Relaxed point defects in SiC (P63mc)

Each is one defect in a periodic cell, named by the atoms that it adds and removes. Nearby atoms may have rearranged, and its site needn't be the most stable one. Unless it was free, the lattice is the bulk crystal's, which may come from another functional.

Pt in place of one Si atom (C48PtSi47, charge -4), relaxed in r2SCAN:
96
Lattice="0 0 10.0762 9.233 5.3307 0 0 10.6613 0" pbc="T T T"
Si 0.001 0.004 0.033
Si 1.531 2.654 0.034
Si 4.615 2.669 0.014
Si 0 5.31 0.008
Si 3.086 5.319 0.013
Si 6.167 5.33 0.008
Si 1.53 7.986 0.014
Si 4.619 8 0.014
Si 7.704 7.984 0.031
Si 6.147 10.649 0.014
Si 3.065 10.662 0.009
Si 7.704 13.317 0.014
C 1.758 2.785 1.8
C 7.477 8.115 1.796
C 0 10.399 1.798
C 6.149 5.321 1.883
C 3.092 5.351 1.894
C 1.553 7.956 1.895
C 4.584 7.994 1.894
C 3.081 10.651 1.886
C 6.134 10.681 1.895
C 9.231 10.658 1.885
C 4.649 13.318 1.894
C 7.681 13.29 1.894
Si 3.052 1.782 2.504
Si 1.536 4.407 2.505
Si 4.612 4.433 2.5
Si 3.076 7.1 2.505
Si 6.184 7.111 2.504
Pt 9.228 7.096 2.469
Si 7.693 9.736 2.503
Si 1.514 9.779 2.504
Si 4.611 9.767 2.502
Si 6.154 12.43 2.505
Si 9.232 12.427 2.502
Si 7.717 15.116 2.504
C 1.543 4.436 4.411
C 4.617 4.435 4.407
C 0 7.096 4.409
C 3.078 7.101 4.408
C 6.151 7.104 4.41
C 1.536 9.759 4.411
C 4.612 9.767 4.409
C 7.687 9.767 4.411
C 3.08 12.434 4.411
C 6.156 12.43 4.408
C 7.696 15.09 4.411
C 9.231 7.099 4.641
Si 0 0.021 5.041
Si 1.514 2.644 5.042
Si -0.001 5.309 5.021
Si 3.074 5.321 5.024
Si 6.168 5.331 5.02
Si 1.539 7.991 5.024
Si 4.619 7.988 5.024
Si 7.718 7.975 5.042
Si 3.065 10.66 5.021
Si 6.158 10.653 5.025
Si 4.613 13.316 5.025
Si 7.695 13.322 5.024
C 1.564 2.673 6.95
C 3.084 5.328 6.915
C 6.156 5.323 6.916
C 1.539 7.977 6.915
C 4.607 7.991 6.916
C 7.668 8.005 6.949
C 0 10.623 6.949
C 3.075 10.654 6.917
C 6.146 10.66 6.916
C 9.232 10.653 6.916
C 4.624 13.322 6.916
C 7.693 13.309 6.916
Si 0 3.541 7.564
Si 3.093 3.555 7.567
Si 1.542 6.205 7.555
Si 4.622 6.216 7.557
Si 7.7 6.215 7.563
Si 0.001 8.861 7.566
Si 3.071 8.878 7.556
Si 6.141 8.886 7.565
Si 1.534 11.545 7.565
Si 4.611 11.547 7.556
Si 7.691 11.536 7.556
Si 6.162 14.209 7.557
C 0.002 3.555 9.44
C 3.106 3.564 9.427
C 1.545 6.205 9.448
C 4.624 6.222 9.449
C 7.69 6.209 9.438
C 0.003 8.848 9.426
C 3.07 8.878 9.448
C 6.131 8.895 9.425
C 1.546 11.541 9.441
C 7.69 11.536 9.448
C 4.613 11.552 9.448
C 6.167 14.209 9.449

Pt in place of one Si atom (C48PtSi47, charge -3, atomic moments summing to 0.6 μB), relaxed in r2SCAN:
96
Lattice="0 0 10.0762 9.233 5.3307 0 0 10.6613 0" pbc="T T T"
Si 1.54 2.666 0.028
Si 4.621 2.676 0.004
Si 0.003 5.318 0.003
Si 3.09 5.33 0.004
Si 6.166 5.337 0.003
Si 9.231 5.34 0.015
Si 1.532 7.994 0.002
Si 4.619 8.007 0.007
Si 7.701 7.991 0.012
Si 3.067 10.67 0.003
Si 6.15 10.657 0.002
Si 7.704 13.323 0.007
C 1.771 2.803 1.806
C 7.502 8.076 1.799
C 9.204 15.782 1.804
C 0.003 5.326 1.885
C 6.15 5.326 1.883
C 3.097 5.369 1.887
C 1.542 7.974 1.887
C 4.588 8.005 1.888
C 3.074 10.666 1.886
C 6.137 10.675 1.887
C 4.658 13.324 1.886
C 7.686 13.296 1.889
Pt 0.03 1.793 2.462
Si 3.082 1.801 2.508
Si 1.56 4.435 2.508
Si 4.615 4.442 2.502
Si 3.077 7.117 2.505
Si 6.163 7.111 2.508
Si 7.687 9.749 2.502
Si 1.514 9.776 2.503
Si 4.606 9.774 2.505
Si 6.161 12.431 2.505
Si 9.228 12.429 2.504
Si 7.7 15.105 2.509
C 3.083 1.783 4.411
C 1.547 4.444 4.412
C 4.619 4.443 4.406
C 0.001 7.102 4.407
C 3.078 7.112 4.406
C 6.152 7.111 4.41
C 1.532 9.773 4.407
C 4.612 9.776 4.407
C 7.692 9.766 4.406
C 6.16 12.435 4.406
C 7.695 15.097 4.411
C 0.003 1.776 4.638
Si 1.522 2.655 5.049
Si 0.003 5.316 5.022
Si 3.078 5.332 5.025
Si 6.167 5.337 5.023
Si 1.538 8.001 5.023
Si 4.62 7.997 5.025
Si 7.716 7.978 5.049
Si 3.067 10.67 5.022
Si 6.16 10.657 5.022
Si 4.618 13.325 5.025
Si 7.697 13.328 5.025
Si 9.229 5.356 5.05
C 0.002 5.329 6.915
C 3.088 5.339 6.913
C 6.158 5.332 6.915
C 1.542 7.988 6.913
C 4.611 8.001 6.915
C 3.078 10.663 6.915
C 6.151 10.667 6.912
C 4.629 13.331 6.913
C 7.696 13.318 6.915
C 1.569 2.682 6.952
C 7.674 8.012 6.951
C 0.003 10.635 6.951
Si 4.615 11.556 7.55
Si 1.539 0.894 7.564
Si 0.007 3.551 7.563
Si 3.099 3.565 7.563
Si 1.545 6.214 7.55
Si 4.624 6.226 7.554
Si 7.701 6.222 7.559
Si 0.004 8.87 7.562
Si 3.074 8.888 7.552
Si 6.146 8.894 7.561
Si 7.695 11.544 7.553
Si 6.165 14.217 7.554
C 0.006 3.56 9.442
C 3.11 3.573 9.424
C 1.546 6.214 9.445
C 4.627 6.231 9.446
C 7.691 6.217 9.437
C 0.004 8.859 9.427
C 3.072 8.888 9.446
C 6.136 8.901 9.426
C 7.694 11.543 9.446
C 1.546 11.551 9.443
C 4.615 11.558 9.445
C 6.17 14.218 9.446

Pt in place of one Si atom (C48PtSi47, charge -1, atomic moments summing to 1.9 μB), relaxed in r2SCAN:
96
Lattice="0 0 10.0762 9.233 5.3307 0 0 10.6613 0" pbc="T T T"
Si 4.621 2.67 0.001
Si 0.002 5.323 0.004
Si 3.086 5.333 0.001
Si 6.161 5.333 0.004
Si 1.536 7.989 0.001
Si 4.609 8.004 0.002
Si 3.071 10.666 0.005
Si 6.147 10.663 0.001
Si 7.696 13.316 0.003
C 1.703 2.759 1.822
C 7.526 8.093 1.82
C 0 10.467 1.821
C 0 5.327 1.89
C 3.095 5.349 1.887
C 6.158 5.332 1.89
C 1.544 7.967 1.887
C 4.588 8.003 1.888
C 3.074 10.662 1.89
C 6.133 10.681 1.887
C 4.642 13.332 1.886
C 7.687 13.299 1.888
Si 4.619 4.444 2.514
Si 1.554 4.454 2.516
Si 3.076 7.107 2.515
Si 6.135 7.115 2.515
Pt 9.23 7.107 2.507
Si 1.543 9.75 2.516
Si 4.608 9.775 2.513
Si 7.676 9.786 2.515
Si 3.097 12.445 2.516
Si 6.154 12.437 2.515
Si 9.23 12.43 2.514
Si 7.691 15.083 2.516
C 3.081 1.78 4.414
C 1.544 4.444 4.414
C 4.619 4.444 4.411
C 3.076 7.109 4.41
C 6.151 7.11 4.413
C 1.535 9.769 4.413
C 4.612 9.774 4.411
C 7.69 9.771 4.413
C 6.155 12.435 4.41
C 9.231 12.434 4.412
C 7.694 15.097 4.414
C 9.231 7.107 4.609
Si 4.62 2.667 5.032
Si -0.001 5.324 5.033
Si 3.081 5.334 5.032
Si 6.161 5.333 5.034
Si 1.538 7.995 5.032
Si 4.614 7.997 5.034
Si 3.072 10.664 5.033
Si 6.154 10.66 5.032
Si 7.693 13.323 5.034
Si 1.544 2.669 5.059
Si 7.687 7.998 5.063
Si 9.231 15.985 5.062
C 1.555 2.674 6.949
C 0.002 5.328 6.923
C 3.083 5.336 6.919
C 6.157 5.33 6.924
C 1.539 7.99 6.919
C 4.609 7.999 6.921
C 3.075 10.663 6.923
C 6.15 10.664 6.919
C 4.622 13.327 6.919
C 7.693 13.318 6.921
C 7.679 8.005 6.953
C 0 10.643 6.952
Si 1.539 0.889 7.564
Si 0.002 3.554 7.564
Si 3.093 3.563 7.557
Si 1.542 6.216 7.555
Si 4.62 6.224 7.555
Si 7.694 6.218 7.565
Si 0 8.868 7.558
Si 3.072 8.886 7.555
Si 6.142 8.892 7.559
Si 7.693 11.543 7.555
Si 4.615 11.553 7.555
Si 6.161 14.214 7.556
C 3.103 3.569 9.433
C 1.543 6.213 9.45
C 0 8.857 9.434
C 3.07 8.888 9.449
C 6.133 8.897 9.435
C 7.694 11.54 9.45
C 4.612 11.555 9.449
C 1.539 0.889 9.452
C 0.003 3.553 9.453
C 4.624 6.227 9.45
C 7.695 6.219 9.453
C 6.165 14.216 9.45
Si 1.556 2.674 10.065
Si 7.68 8.005 10.064
Si 0.001 10.643 10.065

Pt in place of one Si atom (C48PtSi47, charge +1, atomic moments summing to 0.6 μB), relaxed in r2SCAN:
96
Lattice="0 0 10.0762 9.233 5.3307 0 0 10.6613 0" pbc="T T T"
Si 3.079 5.337 0.001
Si 3.076 10.66 0
Si 9.231 10.661 0
Si 4.623 13.323 0.001
C 7.552 8.029 1.823
C 9.189 15.85 1.823
C 1.669 2.743 1.883
C 0.002 5.325 1.891
C 3.085 5.347 1.887
C 6.14 5.32 1.885
C 1.53 7.986 1.882
C 4.592 8.002 1.882
C 3.073 10.665 1.89
C 6.141 10.658 1.881
C 4.631 13.324 1.887
C 7.686 13.299 1.883
Si 4.608 4.437 2.523
Si 1.555 4.488 2.545
Si 3.073 7.114 2.523
Si 6.102 7.084 2.522
Pt 9.228 7.103 2.495
Si 1.559 9.751 2.526
Si 4.609 9.768 2.52
Si 7.686 9.8 2.526
Si 3.124 12.429 2.545
Si 6.156 12.429 2.523
Si 9.225 12.435 2.521
Si 7.647 15.065 2.522
C 4.618 4.443 4.415
C 1.549 4.456 4.426
C 0.002 7.107 4.413
C 3.082 7.111 4.412
C 6.155 7.109 4.41
C 1.543 9.77 4.412
C 4.617 9.776 4.412
C 7.694 9.778 4.411
C 3.094 12.441 4.426
C 6.16 12.441 4.412
C 7.695 15.102 4.41
C 0.036 1.799 4.539
Si 0.004 5.335 5.046
Si 3.088 5.34 5.046
Si 6.155 5.33 5.038
Si 1.543 7.99 5.038
Si 4.615 8.002 5.039
Si 7.673 8.018 5.049
Si 0.007 10.632 5.049
Si 3.084 10.662 5.046
Si 6.152 10.668 5.038
Si 4.629 13.331 5.046
Si 7.698 13.322 5.039
Si 1.588 2.695 5.069
C 1.551 2.672 6.949
C 4.624 2.668 6.93
C 0.001 5.331 6.929
C 3.084 5.335 6.93
C 6.155 5.33 6.921
C 1.543 7.993 6.922
C 4.616 7.997 6.922
C 7.695 7.998 6.932
C 0.003 10.661 6.933
C 3.08 10.661 6.928
C 6.155 10.666 6.922
C 7.695 13.325 6.922
Si 7.688 6.215 7.545
Si 0.004 8.871 7.546
Si 6.146 8.893 7.546
Si 0.006 3.56 7.557
Si 3.093 3.562 7.562
Si 1.543 6.218 7.557
Si 4.62 6.223 7.557
Si 3.078 8.885 7.556
Si 7.695 11.549 7.556
Si 1.548 11.551 7.557
Si 4.618 11.553 7.557
Si 6.161 14.215 7.557
C 7.685 6.213 9.435
C 6.138 8.892 9.436
C 9.232 14.196 9.436
C 1.534 0.887 9.456
C 3.092 3.561 9.457
C 1.539 6.214 9.452
C 4.618 6.221 9.45
C 3.072 8.885 9.451
C 9.23 8.881 9.455
C 7.693 11.543 9.451
C 4.612 11.551 9.452
C 6.159 14.213 9.451
Si 1.546 2.669 10.049
Si 7.674 7.991 10.021
Si 9.219 15.975 10.022
Si 6.148 5.325 10.071
Si 1.538 7.99 10.069
Si 4.607 7.996 10.071
Si 6.15 10.663 10.069
Si 7.69 13.317 10.071

Pt in place of one Si atom (C92PtSi91, charge +2), relaxed in r2SCAN:
184
Lattice="1.5388 7.996 10.0762 10.7718 7.996 0 -9.233 10.6613 0" pbc="T T T"
Si 6.149 5.331 0
Si -3.076 10.66 -0.001
C 1.64 2.725 1.841
C 9.13 10.721 1.837
C 1.535 18.536 1.841
C 0 5.339 1.887
C 3.086 5.338 1.883
C -4.615 7.995 1.887
C -1.54 8 1.887
C 1.537 8 1.886
C 4.613 7.996 1.887
C 7.684 7.991 1.887
C -6.151 10.657 1.889
C -3.077 10.661 1.886
C -0.001 10.663 1.883
C 3.076 10.664 1.884
C 6.144 10.666 1.882
C -4.607 13.329 1.885
C -1.538 13.326 1.883
C 1.54 13.327 1.884
C 4.618 13.327 1.885
C 7.686 13.333 1.883
C -3.081 15.989 1.888
C -0.003 15.979 1.882
C 3.079 15.98 1.882
Si -1.544 4.498 2.538
Si 1.543 4.5 2.54
Si -3.076 7.119 2.524
Si -0.001 7.126 2.52
Si 3.073 7.122 2.522
Si 6.138 7.099 2.522
Si 7.642 9.749 2.537
Si -4.602 9.766 2.524
Si -1.536 9.777 2.518
Si 1.536 9.778 2.515
Si 4.601 9.771 2.52
Pt 10.77 9.77 2.49
Si -6.102 12.414 2.542
Si -3.066 12.432 2.523
Si 0.002 12.437 2.515
Si 3.077 12.439 2.515
Si 6.151 12.442 2.522
Si -4.615 15.104 2.525
Si -1.55 15.094 2.522
Si 1.538 15.095 2.52
Si 4.628 15.096 2.523
Si -0.05 17.733 2.539
Si 3.122 17.734 2.54
C 1.543 4.451 4.419
C -0.003 7.109 4.413
C 3.079 7.111 4.413
C -4.618 9.773 4.415
C -1.541 9.773 4.411
C 1.537 9.774 4.409
C 4.614 9.773 4.411
C 7.687 9.771 4.416
C -6.146 12.437 4.42
C -3.075 12.437 4.413
C 0 12.438 4.407
C 3.077 12.439 4.408
C 6.153 12.439 4.413
C 9.228 12.446 4.418
C -4.614 15.104 4.414
C -1.541 15.101 4.412
C 1.538 15.101 4.41
C 4.617 15.102 4.413
C 7.691 15.107 4.414
C -3.078 17.768 4.414
C -0.006 17.76 4.418
C 3.081 17.76 4.418
C 1.54 20.434 4.52
Si -0.001 5.342 5.046
Si -1.543 8 5.036
Si 1.538 8 5.03
Si 4.617 7.998 5.037
Si -3.076 10.661 5.037
Si -0.002 10.662 5.028
Si 3.073 10.663 5.029
Si 6.141 10.667 5.04
Si -4.601 13.331 5.045
Si -1.535 13.323 5.036
Si 1.538 13.323 5.033
Si 4.611 13.326 5.037
Si 7.68 13.337 5.044
Si -6.142 16.003 5.042
Si -3.075 15.991 5.042
Si -0.002 15.975 5.044
Si 3.078 15.975 5.044
Si 6.152 15.992 5.042
Si 9.188 10.687 5.058
Si 1.538 18.604 5.06
Si -1.548 18.652 5.05
Si 4.623 18.652 5.05
Si 3.123 21.348 5.058
C 1.538 7.994 6.921
C -3.081 10.661 6.925
C -0.002 10.66 6.919
C 3.077 10.661 6.92
C 6.154 10.662 6.924
C -4.612 13.328 6.927
C -1.539 13.328 6.923
C 1.538 13.326 6.921
C 4.615 13.33 6.925
C 7.691 13.33 6.928
C 10.769 13.326 6.927
C -6.15 15.994 6.927
C -3.076 15.994 6.928
C -0.001 15.989 6.927
C 3.077 15.989 6.927
C 6.153 15.994 6.927
C 9.229 15.991 6.924
C -4.615 18.658 6.924
C -1.539 18.658 6.929
C 1.538 18.656 6.933
C 4.615 18.658 6.928
C -0.002 21.324 6.934
C 3.08 21.324 6.933
Si -0.006 8.882 7.536
Si 3.08 8.883 7.537
Si -1.543 11.551 7.539
Si 1.536 11.553 7.536
Si 4.615 11.554 7.54
Si -7.692 16.878 7.542
Si 7.684 11.557 7.561
Si -3.074 14.218 7.557
Si 0 14.212 7.555
Si 3.074 14.213 7.556
Si 6.151 14.219 7.558
Si 9.229 14.217 7.557
Si -4.611 16.883 7.556
Si -1.537 16.879 7.56
Si 1.538 16.868 7.562
Si 4.614 16.879 7.559
Si 7.691 16.881 7.554
Si -3.079 19.547 7.557
Si -0.004 19.543 7.562
Si 3.081 19.543 7.561
Si 6.155 19.546 7.557
Si 1.539 22.214 7.559
Si 4.629 22.215 7.56
C 3.08 8.881 9.441
C -1.551 11.556 9.441
C 1.537 11.554 9.44
C 4.625 11.556 9.443
C 10.764 16.876 9.44
C 3.078 19.549 9.449
C 6.155 19.546 9.45
C 1.539 22.211 9.449
C 3.077 24.862 9.443
C -3.076 14.217 9.451
C -0.001 14.215 9.452
C 3.076 14.215 9.452
C 6.153 14.217 9.452
C 9.23 14.213 9.452
C -4.616 16.881 9.452
C -1.539 16.881 9.452
C 1.538 16.882 9.452
C 4.615 16.882 9.451
C 7.692 16.88 9.451
C -3.079 19.547 9.452
C -0.002 19.547 9.45
C -1.54 22.212 9.453
C 4.621 22.21 9.451
Si 1.536 7.988 10.006
Si -0.008 10.664 10.004
Si 3.081 10.665 10.005
Si -1.541 13.333 10.069
Si 1.537 13.335 10.068
Si 4.616 13.334 10.069
Si -3.074 15.992 10.075
Si -0.001 15.994 10.075
Si 3.077 15.995 10.074
Si 6.151 15.993 10.074
Si 9.222 15.986 10.068
Si -4.609 18.653 10.07
Si 1.539 18.659 10.073
Si 4.615 18.658 10.073
Si 7.686 18.655 10.068
Si -3.073 21.321 10.071
Si -0.001 21.323 10.073
Si 3.079 21.324 10.073
Si 6.16 21.321 10.074
Si 1.531 23.983 10.069
Si 4.623 23.983 10.069

Mo in place of one Si atom (C48MoSi47, atomic moments summing to 1.7 μB), loosely relaxed in r2SCAN:
96
Lattice="0 0 10.0762 9.233 5.3307 0 0 10.6613 0" pbc="T T T"
Si 1.564 2.699 0.006
Si 3.079 5.331 0.002
Si 6.113 5.337 0.005
Si 1.557 7.957 0.005
Si 7.67 8.032 0.005
Si 3.12 10.665 0.006
Si 6.156 10.662 0.003
Si 7.678 13.288 0.006
C 1.54 2.67 1.893
C 4.616 2.666 1.886
C 0 5.332 1.885
C 3.078 5.331 1.888
C 6.15 5.33 1.892
C 1.543 7.992 1.891
C 4.617 7.996 1.885
C 7.694 8.002 1.891
C 3.082 10.659 1.893
C 6.155 10.661 1.889
C 7.689 13.323 1.892
C 0 0 1.991
Si 3.078 1.777 2.519
Si 1.538 4.447 2.52
Si 4.611 4.44 2.52
Si 7.684 4.437 2.539
Si 3.081 7.105 2.521
Si 6.154 7.108 2.518
Si 9.231 7.118 2.538
Si 1.546 9.766 2.538
Si 4.62 9.77 2.52
Si 7.693 9.778 2.521
Si 6.149 12.435 2.52
Si 9.231 12.437 2.518
C 0 1.783 4.437
C 3.076 1.776 4.413
C 1.538 4.447 4.41
C 4.612 4.439 4.41
C 7.687 4.439 4.437
C 3.082 7.105 4.411
C 6.155 7.108 4.411
C 1.543 9.769 4.437
C 4.62 9.77 4.411
C 7.694 9.779 4.411
C 6.149 12.437 4.411
C 9.232 12.438 4.412
Si 1.542 2.674 5.036
Si 4.614 2.665 5.037
Si 0.001 5.333 5.038
Si 3.078 5.331 5.035
Si 6.146 5.33 5.035
Si 1.544 7.989 5.035
Si 4.618 7.995 5.037
Si 7.692 8.005 5.035
Si 3.086 10.659 5.035
Si 6.155 10.662 5.034
Si 7.688 13.32 5.035
Si -0.001 0 5.059
C 1.544 2.679 6.916
C 4.616 2.665 6.925
C 0.001 5.33 6.925
C 3.079 5.331 6.92
C 6.141 5.328 6.916
C 1.549 7.985 6.915
C 4.616 7.998 6.925
C 7.69 8.012 6.915
C 3.092 10.658 6.915
C 6.156 10.662 6.919
C 7.683 13.316 6.916
C 9.232 5.33 6.984
Si 1.579 0.911 7.538
Si 7.654 6.244 7.538
Si 0.001 8.838 7.538
Si 0.002 3.554 7.555
Si 3.084 3.561 7.556
Si 6.156 3.555 7.554
Si 1.543 6.212 7.556
Si 4.609 6.222 7.556
Si 3.078 8.885 7.555
Si 6.152 8.892 7.556
Si 7.693 11.542 7.556
Si 4.625 11.551 7.556
C 1.688 0.974 9.402
C 1.549 6.193 9.45
C 7.543 6.308 9.4
C 0.001 8.711 9.401
C 6.138 8.908 9.449
C 4.643 11.558 9.45
C 0.002 3.55 9.452
C 3.099 3.572 9.45
C 6.163 3.558 9.452
C 4.59 6.227 9.45
C 3.075 8.887 9.452
C 7.688 11.523 9.45
Mo 9.231 5.33 9.987
Si 4.622 2.668 10.075
Si 0 5.327 10.074
Si 4.614 7.999 10.073

Mo in place of one Si atom (C48MoSi47, charge -2), loosely relaxed in r2SCAN:
96
Lattice="0 0 10.0762 9.233 5.3307 0 0 10.6613 0" pbc="T T T"
Si 1.573 2.691 0.027
Si 4.624 2.67 0.008
Si 3.078 5.332 0.014
Si 6.116 5.351 0.023
Si 1.539 7.954 0.025
Si 4.607 8.001 0.006
Si 7.657 8.017 0.025
Si 3.117 10.679 0.026
Si 6.156 10.66 0.014
Si 9.232 10.652 0.006
Si 7.692 13.284 0.024
C 0.004 0.002 1.866
C 1.543 2.676 1.912
C 4.616 2.665 1.9
C 0 5.333 1.899
C 3.079 5.332 1.906
C 6.145 5.329 1.909
C 1.546 7.989 1.91
C 4.619 7.995 1.899
C 7.691 8.006 1.91
C 3.089 10.661 1.911
C 6.156 10.661 1.906
C 7.688 13.319 1.91
Si 3.074 1.776 2.531
Si 1.537 4.447 2.536
Si 4.615 4.439 2.535
Si 7.723 4.459 2.499
Si 0 7.111 2.529
Si 3.08 7.108 2.536
Si 6.158 7.105 2.53
Si 9.231 7.075 2.5
Si 1.51 9.788 2.5
Si 4.618 9.769 2.535
Si 7.695 9.775 2.536
Si 6.152 12.439 2.535
C 3.075 1.776 4.427
C 4.61 4.436 4.424
C 7.694 4.442 4.422
C 1.538 4.452 4.424
C -0.001 7.109 4.424
C 3.086 7.106 4.425
C 6.157 7.106 4.425
C 9.232 7.11 4.425
C 1.541 9.771 4.425
C 4.624 9.768 4.424
C 7.696 9.781 4.425
C 6.146 12.436 4.425
Si 1.531 2.671 5.045
Si 6.156 5.325 5.045
Si 1.544 7.998 5.045
Si 7.699 7.999 5.046
Si 3.079 10.653 5.045
Si 7.689 13.33 5.045
Si 0.002 0 5.079
Si 4.612 2.663 5.059
Si 0 5.337 5.059
Si 3.079 5.332 5.054
Si 4.623 7.994 5.059
Si 6.157 10.662 5.055
C 1.537 2.683 6.918
C 4.614 2.665 6.946
C -0.001 5.328 6.944
C 3.078 5.332 6.934
C 6.141 5.325 6.92
C 1.549 7.984 6.921
C 4.615 7.997 6.944
C 7.688 8.01 6.922
C 3.092 10.651 6.918
C 6.157 10.662 6.935
C 7.681 13.318 6.92
C 0.003 10.662 6.975
Si 1.576 0.91 7.583
Si -0.001 3.539 7.573
Si 3.076 3.558 7.573
Si 6.169 3.562 7.574
Si 1.541 6.218 7.572
Si 4.615 6.218 7.571
Si 7.661 6.236 7.588
Si 3.065 8.891 7.573
Si 6.156 8.888 7.571
Si 4.619 11.547 7.572
Si 7.693 11.55 7.572
Si 9.232 14.176 7.589
C 1.78 1.028 9.393
C 7.459 6.351 9.396
C 9.23 13.947 9.397
C -0.001 3.541 9.47
C 3.106 3.584 9.465
C 6.165 3.559 9.47
C 1.553 6.177 9.464
C 4.576 6.228 9.466
C 3.065 8.892 9.469
C 6.126 8.917 9.464
C 7.681 11.511 9.467
C 4.658 11.559 9.464
Mo 0.011 0.007 9.646

Mo in place of one Si atom (C48MoSi47, charge -4, atomic moments summing to 2.8 μB), loosely relaxed in r2SCAN:
96
Lattice="0 0 10.0762 9.233 5.3307 0 0 10.6613 0" pbc="T T T"
Mo 0.009 0.01 0.042
Si 3.087 5.339 0
Si 6.167 10.666 0
C 1.551 2.677 1.897
C 4.618 2.668 1.885
C 0.001 5.328 1.887
C 3.079 5.332 1.89
C 6.145 5.333 1.893
C 1.546 7.982 1.896
C 4.618 7.999 1.886
C 7.687 8.008 1.896
C 3.094 10.666 1.896
C 6.156 10.663 1.89
C 7.692 13.316 1.893
C 0 10.659 2.122
Si 3.076 1.776 2.519
Si 1.54 4.44 2.516
Si 4.614 4.443 2.516
Si 7.693 4.442 2.51
Si 3.075 7.105 2.515
Si 6.155 7.107 2.516
Si 9.23 7.103 2.508
Si 1.536 9.772 2.509
Si 4.615 9.776 2.516
Si 7.688 9.771 2.516
Si 6.153 12.437 2.515
Si 9.232 12.437 2.515
C 3.063 1.77 4.415
C 1.526 4.448 4.409
C 4.596 4.431 4.408
C 3.081 7.096 4.407
C 6.152 7.1 4.413
C 9.222 7.13 4.424
C 1.552 9.752 4.425
C 4.615 9.761 4.409
C 7.686 9.782 4.408
C 6.134 12.427 4.406
C 9.225 12.439 4.412
C 7.659 15.082 4.425
Si 1.522 2.671 5.042
Si 4.603 2.658 5.045
Si 3.069 5.325 5.043
Si 6.144 5.313 5.04
Si 9.224 5.326 5.015
Si 1.547 7.993 5.041
Si 4.618 7.988 5.045
Si 7.696 8.004 5.041
Si 3.074 10.646 5.041
Si 6.147 10.657 5.043
Si 9.225 10.667 5.047
Si 7.673 13.324 5.041
C 1.533 2.679 6.912
C 4.61 2.662 6.927
C 3.069 5.327 6.925
C 6.134 5.326 6.909
C 9.225 5.325 6.922
C 1.55 7.986 6.909
C 4.62 7.986 6.928
C 7.69 8.01 6.909
C 3.086 10.65 6.91
C 6.147 10.656 6.925
C 9.226 10.669 6.93
C 7.679 13.311 6.91
Si 6.157 3.554 7.546
Si 7.67 6.233 7.543
Si 0.001 8.855 7.544
Si 3.08 8.883 7.55
Si 9.232 8.886 7.549
Si 1.563 0.903 7.556
Si 3.073 3.553 7.569
Si 1.54 6.223 7.569
Si 4.613 6.215 7.571
Si 6.159 8.883 7.57
Si 4.613 11.547 7.568
Si 7.688 11.549 7.571
C 0.014 3.574 9.443
C 6.158 3.556 9.439
C 7.516 6.336 9.356
C 0.014 8.675 9.358
C 3.102 8.887 9.443
C 1.751 11.671 9.366
C 3.101 3.587 9.461
C 1.566 6.206 9.461
C 4.602 6.222 9.463
C 6.158 8.915 9.462
C 7.69 11.537 9.464
C 4.657 11.555 9.46
Si 1.547 2.663 10.075
Si 4.621 2.669 10.065
Si 0.009 5.341 10.068
Si 6.179 5.339 10.071
Si 1.542 8.01 10.073
Si 4.63 7.999 10.067
Si 7.709 7.99 10.074
Si 3.083 10.671 10.074
Si 7.714 13.344 10.071

Mo in place of one Si atom (C48MoSi47, charge -3, atomic moments summing to 2.1 μB), loosely relaxed in r2SCAN:
96
Lattice="0 0 10.0762 9.233 5.3307 0 0 10.6613 0" pbc="T T T"
Si 0.002 5.314 0
Si 6.163 5.328 0.001
Si 9.229 5.33 0.002
Si 1.539 7.985 0
Si 4.618 7.998 0.004
Si 7.698 7.983 0.002
Si 3.07 10.661 0
Si 6.152 10.657 0
Si 7.703 13.317 0.004
C 1.721 2.764 1.815
C 7.556 8.047 1.819
C 9.215 15.837 1.821
C 0.001 5.319 1.888
C 6.15 5.32 1.883
C 3.098 5.353 1.882
C 1.545 7.961 1.884
C 4.594 7.997 1.886
C 3.076 10.656 1.888
C 6.135 10.673 1.884
C 4.653 13.322 1.882
C 7.69 13.296 1.885
Si 1.567 4.45 2.508
Si 4.616 4.435 2.504
Si 3.079 7.108 2.508
Si 6.154 7.104 2.507
Si 1.523 9.744 2.503
Si 4.608 9.764 2.511
Si 7.667 9.762 2.503
Si 3.105 12.448 2.507
Si 6.162 12.429 2.508
Si 9.227 12.424 2.51
Si 7.696 15.093 2.508
Mo 0.044 1.797 2.565
C 1.536 4.431 4.409
C 4.613 4.433 4.405
C 3.074 7.099 4.405
C 6.141 7.102 4.41
C 1.526 9.76 4.408
C 4.607 9.765 4.407
C 7.683 9.758 4.408
C 3.073 12.431 4.408
C 6.153 12.429 4.405
C 9.228 12.423 4.407
C 7.688 15.083 4.41
C 9.211 7.087 4.652
Si 3.075 5.323 5.03
Si 6.163 5.328 5.029
Si 1.535 7.984 5.026
Si 4.611 7.987 5.028
Si 9.229 10.642 5.027
Si 3.066 10.657 5.026
Si 6.149 10.653 5.026
Si 4.615 13.317 5.03
Si 7.69 13.315 5.028
Si 1.525 2.649 5.055
Si 9.213 5.324 5.068
Si 7.684 7.97 5.068
C 3.082 5.325 6.916
C 6.149 5.32 6.916
C 1.537 7.977 6.915
C 4.605 7.991 6.919
C 3.072 10.652 6.914
C 6.144 10.659 6.915
C 9.228 10.651 6.915
C 4.621 13.322 6.916
C 7.691 13.309 6.919
C 1.558 2.669 6.952
C 7.667 8.007 6.956
C 0.001 10.622 6.956
Si 1.539 6.203 7.546
Si 7.693 6.211 7.548
Si 4.609 11.546 7.546
Si 3.094 3.555 7.56
Si 4.621 6.215 7.552
Si 0.004 8.857 7.566
Si 3.069 8.88 7.553
Si 6.139 8.891 7.566
Si 9.23 8.878 7.559
Si 1.539 11.539 7.559
Si 7.692 11.534 7.553
Si 6.16 14.209 7.552
C 0.008 3.555 9.442
C 3.108 3.563 9.429
C 1.548 6.207 9.444
C 4.627 6.226 9.446
C 7.69 6.209 9.433
C 0.008 8.855 9.437
C 3.075 8.883 9.447
C 6.141 8.896 9.437
C 1.549 11.545 9.442
C 7.698 11.538 9.447
C 4.617 11.553 9.444
C 6.172 14.211 9.445
Si 1.546 2.662 10.074
Si 3.093 5.326 10.075
Si 4.626 13.331 10.075
